Relaxed surfaces of Fe2GeO4 (Pnma)

Miller indices refer to the conventional cell with roughly a = 10.6 Å, b = 6.1 Å, c = 5.0 Å. A slab's termination, or an adsorbate's site, needn't be the most stable one. Unless it was free, the lattice is the bulk crystal's, which may come from another functional.

A (100) slab with H added as an adsorbate (Fe8Ge4HO16), relaxed in r2SCAN+U with the first 9 atoms held:
29
Lattice="5.0012 0 0 0 6.1496 0 0 0 24.1377" pbc="T T F"
Fe 2.743 1.533 6.264
O 3.554 3.21 6.372
O 3.555 6.006 6.379
Ge 2.802 4.606 7.101
O 1.078 4.606 7.301
O 1.363 1.533 7.648
Fe 5 3.11 8.159
Fe 4.997 6.105 8.158
O 3.59 4.604 8.714
O 3.94 1.53 9.125
Ge 2.192 1.544 9.265
O 1.365 0.18 10.016
O 1.378 2.93 9.979
Fe 2.421 4.595 10.463
Fe 4.952 1.472 11.147
O 3.883 5.888 11.605
O 3.875 3.067 11.788
Ge 4.689 4.514 12.396
O 1.442 4.577 12.471
O 1.016 1.392 13.119
Fe 2.547 0.062 13.176
Fe 2.462 3.115 13.512
O 3.895 4.668 14.015
O 3.526 1.541 14.591
Ge 0.393 1.565 14.8
O 1.131 3.1 15.22
H 3.096 1.359 15.454
Fe 0.28 4.768 15.51
O 0.861 0.35 15.932

A (100) slab with H added as an adsorbate (Fe8Ge4HO16), relaxed in r2SCAN+U with the first 9 atoms held:
29
Lattice="5.0012 0 0 0 6.1496 0 0 0 24.1377" pbc="T T F"
Fe 2.743 1.533 6.264
O 3.554 3.21 6.372
O 3.555 6.006 6.379
Ge 2.802 4.606 7.101
O 1.078 4.606 7.301
O 1.363 1.533 7.648
Fe 5 3.11 8.159
Fe 4.997 6.105 8.158
O 3.59 4.604 8.714
O 3.94 1.524 9.144
Ge 2.193 1.558 9.264
O 1.358 0.199 10.018
O 1.391 2.952 9.961
Fe 2.417 4.611 10.465
Fe 4.969 1.337 11.191
O 3.876 5.739 11.591
O 3.931 2.902 11.925
Ge 4.731 4.417 12.411
O 1.469 4.458 12.421
O 1.108 1.195 13.125
Fe 2.572 5.993 13.388
Fe 2.526 2.931 13.458
O 3.956 4.615 14.048
O 3.628 1.397 14.663
Ge 0.478 1.427 14.797
O 1.264 2.973 15.133
H 3.216 1.266 15.541
Fe 0.411 4.632 15.508
O 1.039 0.212 15.894

A (100) slab with H added as an adsorbate (Fe8Ge4HO16, net moment 1 μB), relaxed in r2SCAN+U with the first 9 atoms held:
29
Lattice="5.0012 0 0 0 6.1496 0 0 0 24.1377" pbc="T T F"
Fe 2.743 1.533 6.264
O 3.554 3.21 6.372
O 3.555 6.006 6.379
Ge 2.802 4.606 7.101
O 1.078 4.606 7.301
O 1.363 1.533 7.648
Fe 5 3.11 8.159
Fe 4.997 6.105 8.158
O 3.59 4.604 8.714
O 3.931 1.514 9.112
Ge 2.189 1.558 9.266
O 1.367 0.192 10.011
O 1.399 2.955 9.965
Fe 2.442 4.626 10.479
Fe 4.924 1.363 11.179
O 3.9 3.049 11.609
O 3.887 5.8 11.585
Ge 4.68 4.45 12.336
O 1.41 4.47 12.52
O 0.921 1.447 13.108
Fe 2.464 2.7 13.132
Fe 2.267 5.907 13.796
O 3.763 4.351 13.909
O 3.423 1.289 14.215
Ge 0.083 1.468 14.722
H 4.23 3.852 14.683
O 1.045 0.262 15.52
O 0.119 2.965 15.574
Fe 0.873 4.619 15.932

A (100) slab with H added as an adsorbate (Fe8Ge4HO16, net moment 1 μB), relaxed in r2SCAN+U with the first 9 atoms held:
29
Lattice="5.0012 0 0 0 6.1496 0 0 0 24.1377" pbc="T T F"
Fe 2.743 1.533 6.264
O 3.554 3.21 6.372
O 3.555 6.006 6.379
Ge 2.802 4.606 7.101
O 1.078 4.606 7.301
O 1.363 1.533 7.648
Fe 5 3.11 8.159
Fe 4.997 6.105 8.158
O 3.59 4.604 8.714
O 3.929 1.531 9.127
Ge 2.184 1.53 9.265
O 1.379 0.143 9.975
O 1.375 2.913 9.977
Fe 2.447 4.606 10.488
Fe 4.928 1.552 11.14
O 3.872 3.259 11.676
O 3.875 6.009 11.717
Ge 4.71 4.624 12.394
O 1.459 4.624 12.46
O 1.069 1.57 12.89
Fe 2.456 0.085 13.432
Fe 2.492 3.017 13.453
O 4.138 4.525 14.124
O 3.581 1.527 14.26
Ge 0.285 1.563 14.53
H 3.278 4.675 14.703
O 1.123 0.241 15.241
O 1.176 2.83 15.281
Fe 1.175 4.617 15.526

A (100) slab with H added as an adsorbate (Fe8Ge4HO16, net moment 1 μB), relaxed in r2SCAN+U with the first 9 atoms held:
29
Lattice="5.0012 0 0 0 6.1496 0 0 0 24.1377" pbc="T T F"
Fe 2.743 1.533 6.264
O 3.554 3.21 6.372
O 3.555 6.006 6.379
Ge 2.802 4.606 7.101
O 1.078 4.606 7.301
O 1.363 1.533 7.648
Fe 5 3.11 8.159
Fe 4.997 6.105 8.158
O 3.59 4.604 8.714
O 3.931 1.524 9.116
Ge 2.189 1.54 9.266
O 1.374 0.165 9.995
O 1.376 2.923 9.971
Fe 2.435 4.61 10.472
Fe 4.941 1.467 11.177
O 3.868 3.15 11.617
O 3.884 5.916 11.63
Ge 4.706 4.529 12.306
O 1.434 4.531 12.442
O 0.982 1.57 13.065
Fe 2.497 2.866 13.343
Fe 2.394 6.086 13.501
O 3.786 4.469 13.893
O 3.505 1.395 14.293
Ge 0.205 1.369 14.706
H 4.325 4.41 14.744
O 0.981 5.987 15.062
Fe 0.99 4.274 15.76
O 0.714 2.485 15.904

A (100) slab with H added as an adsorbate (Fe8Ge4HO16), relaxed in r2SCAN+U with the first 9 atoms held:
29
Lattice="5.0012 0 0 0 6.1496 0 0 0 24.1377" pbc="T T F"
Fe 2.743 1.533 6.264
O 3.554 3.21 6.372
O 3.555 6.006 6.379
Ge 2.802 4.606 7.101
O 1.078 4.606 7.301
O 1.363 1.533 7.648
Fe 5 3.11 8.159
Fe 4.997 6.105 8.158
O 3.59 4.604 8.714
O 3.932 1.538 9.12
Ge 2.186 1.528 9.266
O 1.372 0.155 9.994
O 1.376 2.91 9.99
Fe 2.441 4.586 10.482
Fe 4.919 1.523 11.137
O 3.876 5.952 11.579
O 3.897 3.182 11.742
Ge 4.697 4.609 12.395
O 1.448 4.6 12.473
O 0.977 1.365 13.068
Fe 2.543 0.119 13.27
Fe 2.45 3.148 13.551
O 3.881 4.777 13.996
O 3.421 1.585 14.42
Ge 0.145 1.687 14.61
O 0.998 3.11 15.167
Fe 0.111 4.719 15.639
O 0.595 0.484 15.931
H 1.472 0.708 16.295

A (100) slab with H added as an adsorbate (Fe8Ge4HO16, net moment 1 μB), relaxed in r2SCAN+U with the first 9 atoms held:
29
Lattice="5.0012 0 0 0 6.1496 0 0 0 24.1377" pbc="T T F"
Fe 2.743 1.533 6.264
O 3.554 3.21 6.372
O 3.555 6.006 6.379
Ge 2.802 4.606 7.101
O 1.078 4.606 7.301
O 1.363 1.533 7.648
Fe 5 3.11 8.159
Fe 4.997 6.105 8.158
O 3.59 4.604 8.714
O 3.929 1.539 9.115
Ge 2.186 1.523 9.266
O 1.387 0.124 9.958
O 1.369 2.9 9.989
Fe 2.45 4.609 10.495
Fe 4.939 1.589 11.137
O 3.875 3.306 11.633
O 3.891 6.061 11.655
Ge 4.717 4.675 12.326
O 1.442 4.655 12.52
O 1.056 1.593 12.916
Fe 2.459 0.111 13.48
Fe 2.461 3.07 13.503
O 3.846 4.665 13.948
O 3.567 1.589 14.307
Ge 0.276 1.587 14.545
H 4.422 4.678 14.777
O 1.083 0.206 15.207
O 1.112 2.936 15.239
Fe 1.074 4.653 15.879

A (100) slab with H added as an adsorbate (Fe8Ge4HO16, net moment 1 μB), relaxed in r2SCAN+U with the first 9 atoms held:
29
Lattice="5.0012 0 0 0 6.1496 0 0 0 24.1377" pbc="T T F"
Fe 2.743 1.533 6.264
O 3.554 3.21 6.372
O 3.555 6.006 6.379
Ge 2.802 4.606 7.101
O 1.078 4.606 7.301
O 1.363 1.533 7.648
Fe 5 3.11 8.159
Fe 4.997 6.105 8.158
O 3.59 4.604 8.714
O 3.928 1.537 9.117
Ge 2.185 1.531 9.266
O 1.367 0.159 9.989
O 1.378 2.911 9.987
Fe 2.442 4.594 10.481
Fe 4.919 1.52 11.148
O 3.865 5.963 11.584
O 3.904 3.187 11.724
O 1.437 4.597 12.425
Ge 4.689 4.618 12.395
O 0.969 1.356 13.092
Fe 2.527 0.073 13.338
Fe 2.449 3.151 13.521
O 3.885 4.747 13.978
O 3.413 1.609 14.408
Ge 0.118 1.744 14.602
O 1.014 3.134 15.115
Fe 0.465 4.894 15.524
O 0.46 0.626 16.027
H 1.282 0.929 16.437
